Relaxed crystal structures

Sm2CuMnO6 (P21/c), relaxed in HSE06:
{"group": "P2_1/c", "cell": {"a": 5.359, "b": 5.704, "c": 9.113, "beta": 125.91}, "sites": [["Sm", "4e", 0.2344, 0.0701, 0.7497], ["Cu", "2a", 0, 0, 0], ["Mn", "2d", 0.5, 0, 0.5], ["O", "4e", 0.1674, 0.1791, 0.4542], ["O", "4e", 0.2708, 0.7165, 0.4511], ["O", "4e", 0.3442, 0.0281, 0.2518]]}

ZnMnSn2O6 (R3), relaxed in HSE06:
{"group": "R3", "cell": {"a": 5.327, "c": 14.316}, "sites": [["Zn", "3a", 0, 0, 0], ["Mn", "3a", 0, 0, 0.2714], ["Sn", "3a", 0, 0, 0.4838], ["Sn", "3a", 0, 0, 0.786], ["O", "9b", 0.0077, 0.6989, 0.3884], ["O", "9b", 0.0441, 0.3586, 0.548]]}

Cd2MnTeO6 (P21/c), relaxed in HSE06:
{"group": "P2_1/c", "cell": {"a": 5.427, "b": 5.553, "c": 9.598, "beta": 124.3}, "sites": [["Cd", "4e", 0.2308, 0.0448, 0.7447], ["Mn", "2a", 0, 0, 0], ["Te", "2d", 0.5, 0, 0.5], ["O", "4e", 0.1623, 0.1888, 0.449], ["O", "4e", 0.2508, 0.7179, 0.4301], ["O", "4e", 0.3841, 0.0561, 0.2714]]}

NaMnSi2O6 (C2/c), relaxed in HSE06:
{"group": "C2/c", "cell": {"a": 9.519, "b": 8.612, "c": 5.384, "beta": 105.11}, "sites": [["Na", "4e", 0, 0.2036, 0.25], ["Mn", "4e", 0, 0.5942, 0.25], ["Si", "8f", 0.2059, 0.088, 0.7524], ["O", "8f", 0.118, 0.425, 0.1643], ["O", "8f", 0.1381, 0.2589, 0.6998], ["O", "8f", 0.1443, 0.0056, 0.978]]}
